Relaxed structures: Fm-3m Cu(100) on Pna21 ZnSiN2(010)

4 cells of Cu(100) on 1 of ZnSiN2(010), with [01-1] along [001]; the film is strained by +3.6% and −0.6% in the plane and −2.1% along its normal. The learned potential PET-MAD placed the film on the substrate, for up to three pairs of terminations. DFT then relaxed up to 6 Å on each side of the interface, with the rest of the substrate held and the rest of the film rigid, and the same atoms of each slab alone.

The interface (28 Cu, 24 N, 12 Si and 12 Zn atoms), relaxed in r2SCAN+rVV10:
76
Lattice="5.0186 0 0 0 5.2289 0 0 0 43.2" pbc="T T F"
N 3.021 2.119 6.825
Zn 4.898 2.077 7.118
N 0.799 0.33 7.224
Si 2.425 0.675 7.331
N 3.295 4.924 8.415
Zn 2.499 3.094 8.507
Si 0.018 4.845 8.579
N 0.479 3.181 8.754
N 0.472 0.561 9.995
Zn 2.509 0.447 10.196
Si 5.011 2.239 10.152
N 3.272 2.33 10.299
N 0.766 2.91 11.55
Si 2.505 2.994 11.704
Zn 0 4.793 11.712
N 2.985 4.665 11.875
N 2.985 2.051 13.101
Si 2.506 0.38 13.268
Zn 0 2.178 13.272
N 0.771 0.291 13.432
N 3.28 4.938 14.666
Zn 2.51 3.051 14.826
Si 5.015 4.849 14.83
N 0.476 3.178 14.997
N 0.476 0.563 16.223
Zn 2.51 0.436 16.394
Si 5.015 2.235 16.39
N 3.28 2.323 16.554
N 0.771 2.906 17.788
Zn 0 4.792 17.948
Si 2.506 2.994 17.952
N 2.985 4.665 18.12
N 2.988 2.054 19.348
Si 2.508 0.382 19.514
Zn 0 2.178 19.511
N 0.77 0.294 19.662
N 3.279 4.943 20.916
Zn 2.515 3.059 21.073
Si 5.016 4.846 21.055
N 0.481 3.176 21.227
N 0.495 0.566 22.437
Si 0.019 2.228 22.63
Zn 2.52 0.468 22.68
N 3.31 2.329 22.808
N 0.82 2.928 23.982
Zn 5 4.774 24.078
Si 2.536 3.079 24.171
N 2.945 4.736 24.386
Cu 1.134 2.324 25.979
Cu 1.418 5.068 26.07
Cu 3.868 5.126 26.143
Cu 3.671 2.407 26.155
Cu 0.043 1.119 27.829
Cu 0.042 3.744 27.81
Cu 2.507 1.141 27.87
Cu 2.517 3.729 27.85
Cu 1.268 2.439 29.599
Cu 3.8 2.435 29.586
Cu 1.28 5.043 29.604
Cu 3.784 5.048 29.569
Cu 0.024 1.127 31.328
Cu 2.533 1.127 31.328
Cu 0.024 3.741 31.328
Cu 2.533 3.741 31.328
Cu 1.279 2.435 33.042
Cu 3.788 2.435 33.042
Cu 1.279 5.049 33.042
Cu 3.788 5.049 33.042
Cu 0.023 1.126 34.786
Cu 2.533 1.126 34.786
Cu 0.023 3.74 34.786
Cu 2.533 3.74 34.786
Cu 1.279 2.433 36.465
Cu 3.788 2.433 36.465
Cu 1.279 5.048 36.465
Cu 3.788 5.048 36.465

The slab of Pna21 ZnSiN2(010) alone (24 N, 12 Si and 12 Zn atoms), relaxed in r2SCAN+rVV10:
48
Lattice="5.0186 0 0 0 5.2289 0 0 0 30.72" pbc="T T F"
N 3.021 2.119 6.573
Zn 4.898 2.077 6.866
N 0.799 0.33 6.972
Si 2.425 0.675 7.08
N 3.295 4.924 8.164
Zn 2.499 3.094 8.255
Si 0.018 4.845 8.327
N 0.479 3.181 8.502
N 0.472 0.561 9.743
Zn 2.509 0.447 9.944
Si 5.011 2.239 9.9
N 3.272 2.33 10.047
N 0.766 2.91 11.298
Si 2.505 2.994 11.452
Zn 0 4.793 11.46
N 2.985 4.665 11.623
N 2.985 2.051 12.849
Si 2.506 0.38 13.016
Zn 0 2.178 13.02
N 0.771 0.291 13.18
N 3.28 4.938 14.414
Zn 2.51 3.051 14.574
Si 5.015 4.849 14.578
N 0.476 3.178 14.745
N 0.476 0.563 15.971
Zn 2.51 0.436 16.142
Si 5.015 2.235 16.138
N 3.28 2.323 16.302
N 0.771 2.906 17.537
Si 2.506 2.994 17.701
Zn 0 4.792 17.696
N 2.985 4.665 17.868
N 2.989 2.048 19.091
Si 2.507 0.377 19.267
Zn 0.002 2.177 19.26
N 0.769 0.292 19.421
N 3.276 4.941 20.668
Zn 2.509 3.056 20.781
Si 5.013 4.85 20.82
N 0.471 3.172 20.977
N 0.485 0.564 22.218
Si 0.019 2.228 22.398
Zn 2.501 0.475 22.461
N 3.297 2.308 22.562
N 0.799 2.945 23.749
Si 2.424 3.288 23.654
Zn 4.899 4.701 23.855
N 3.016 4.737 24.149

The strained slab of Fm-3m Cu(100) alone (28 Cu atoms), relaxed in r2SCAN+rVV10:
28
Lattice="5.0186 0 0 0 5.2289 0 0 0 24" pbc="T T F"
Cu 1.314 2.439 6.818
Cu 3.823 2.441 6.817
Cu 1.314 5.055 6.818
Cu 3.824 5.057 6.817
Cu 0.059 1.133 8.508
Cu 2.569 1.133 8.508
Cu 0.059 3.748 8.507
Cu 2.569 3.748 8.506
Cu 1.314 2.441 10.261
Cu 3.823 2.441 10.262
Cu 1.314 5.055 10.261
Cu 3.823 5.055 10.262
Cu 0.059 1.133 12
Cu 2.569 1.133 12
Cu 0.059 3.748 12
Cu 2.569 3.748 12
Cu 1.314 2.441 13.714
Cu 3.824 2.441 13.714
Cu 1.314 5.056 13.714
Cu 3.824 5.056 13.714
Cu 0.059 1.132 15.458
Cu 2.568 1.132 15.458
Cu 0.059 3.747 15.458
Cu 2.568 3.747 15.458
Cu 1.314 2.44 17.138
Cu 3.824 2.44 17.138
Cu 1.314 5.054 17.138
Cu 3.824 5.054 17.138

The interface (28 Cu, 24 N, 12 Si and 12 Zn atoms), relaxed in r2SCAN+rVV10:
76
Lattice="5.0186 0 0 0 5.2289 0 0 0 43.2" pbc="T T F"
N 0.751 2.886 6.842
Zn 4.914 4.562 7.154
N 3.003 4.673 7.227
Si 2.286 3.154 7.326
N 3.003 2.047 8.413
Zn 5.012 2.131 8.52
Si 2.498 0.385 8.584
N 0.764 0.284 8.758
N 3.273 4.958 10.007
Zn 2.506 3.071 10.195
Si 5.015 4.846 10.168
N 0.473 3.169 10.316
N 0.478 0.561 11.558
Zn 2.509 0.439 11.734
Si 0 2.233 11.715
N 3.28 2.323 11.882
N 0.771 2.906 13.116
Si 2.506 2.994 13.28
Zn 0 4.792 13.276
N 2.985 4.665 13.447
N 2.985 2.051 14.673
Si 2.506 0.38 14.84
Zn 0 2.178 14.844
N 0.771 0.291 15.004
N 3.28 4.938 16.238
Zn 2.51 3.051 16.398
Si 5.015 4.849 16.402
N 0.476 3.178 16.569
N 0.476 0.563 17.795
Zn 2.51 0.436 17.966
Si 5.015 2.235 17.962
N 3.28 2.323 18.126
N 0.771 2.909 19.362
Si 2.507 2.998 19.524
Zn 0 4.794 19.509
N 2.989 4.67 19.676
N 2.99 2.063 20.925
Si 2.505 0.389 21.056
Zn 0.004 2.197 21.095
N 0.769 0.306 21.222
N 3.287 4.924 22.446
Si 0.001 4.886 22.638
Zn 2.51 3.045 22.695
N 0.493 3.232 22.827
Zn 2.465 0.472 24.048
N 0.51 0.652 23.959
Si 4.99 2.284 24.2
N 3.283 2.3 24.406
Cu 3.231 3.627 25.914
Cu 0.771 0.751 26.035
Cu 0.76 3.415 26.111
Cu 3.288 0.975 26.185
Cu 2.012 2.203 27.845
Cu 4.548 2.203 27.84
Cu 2.035 4.798 27.785
Cu 4.516 4.793 27.801
Cu 0.769 0.871 29.559
Cu 3.28 0.891 29.567
Cu 0.77 3.523 29.57
Cu 3.276 3.501 29.561
Cu 2.024 2.197 31.301
Cu 4.533 2.197 31.301
Cu 2.024 4.812 31.301
Cu 4.533 4.812 31.301
Cu 0.77 0.891 33.015
Cu 3.279 0.891 33.015
Cu 0.77 3.505 33.015
Cu 3.279 3.505 33.015
Cu 2.023 2.196 34.759
Cu 4.533 2.196 34.759
Cu 2.023 4.811 34.759
Cu 4.533 4.811 34.759
Cu 0.77 0.889 36.439
Cu 3.279 0.889 36.439
Cu 0.77 3.504 36.439
Cu 3.279 3.504 36.439

The slab of Pna21 ZnSiN2(010) alone (24 N, 12 Si and 12 Zn atoms), relaxed in r2SCAN+rVV10:
48
Lattice="5.0186 0 0 0 5.2289 0 0 0 30.72" pbc="T T F"
N 0.751 2.886 6.58
Zn 4.914 4.562 6.892
N 3.003 4.673 6.965
Si 2.286 3.154 7.064
N 3.003 2.047 8.151
Si 2.498 0.385 8.322
Zn 5.012 2.131 8.258
N 0.764 0.284 8.497
N 3.273 4.958 9.745
Zn 2.506 3.071 9.933
Si 5.015 4.846 9.907
N 0.473 3.169 10.054
N 0.478 0.561 11.296
Zn 2.509 0.439 11.472
Si 0 2.233 11.453
N 3.28 2.323 11.62
N 0.771 2.906 12.854
Si 2.506 2.994 13.018
Zn 0 4.792 13.014
N 2.985 4.665 13.185
N 2.985 2.051 14.411
Si 2.506 0.38 14.578
Zn 0 2.178 14.582
N 0.771 0.291 14.742
N 3.28 4.938 15.976
Zn 2.51 3.051 16.136
Si 5.015 4.849 16.14
N 0.476 3.178 16.307
N 0.476 0.563 17.533
Zn 2.51 0.436 17.704
Si 5.015 2.235 17.7
N 3.28 2.323 17.864
N 0.773 2.906 19.098
Si 2.51 2.996 19.268
Zn 5.018 4.79 19.254
N 2.988 4.669 19.423
N 2.983 2.061 20.665
Si 2.504 0.384 20.816
Zn 5.018 2.156 20.79
N 0.765 0.272 20.977
N 3.278 4.947 22.22
Si 5.009 4.847 22.405
Zn 2.502 3.102 22.466
N 0.494 3.185 22.574
Si 4.792 2.082 23.669
N 0.495 0.567 23.755
Zn 2.416 0.65 23.838
N 3.251 2.344 24.139
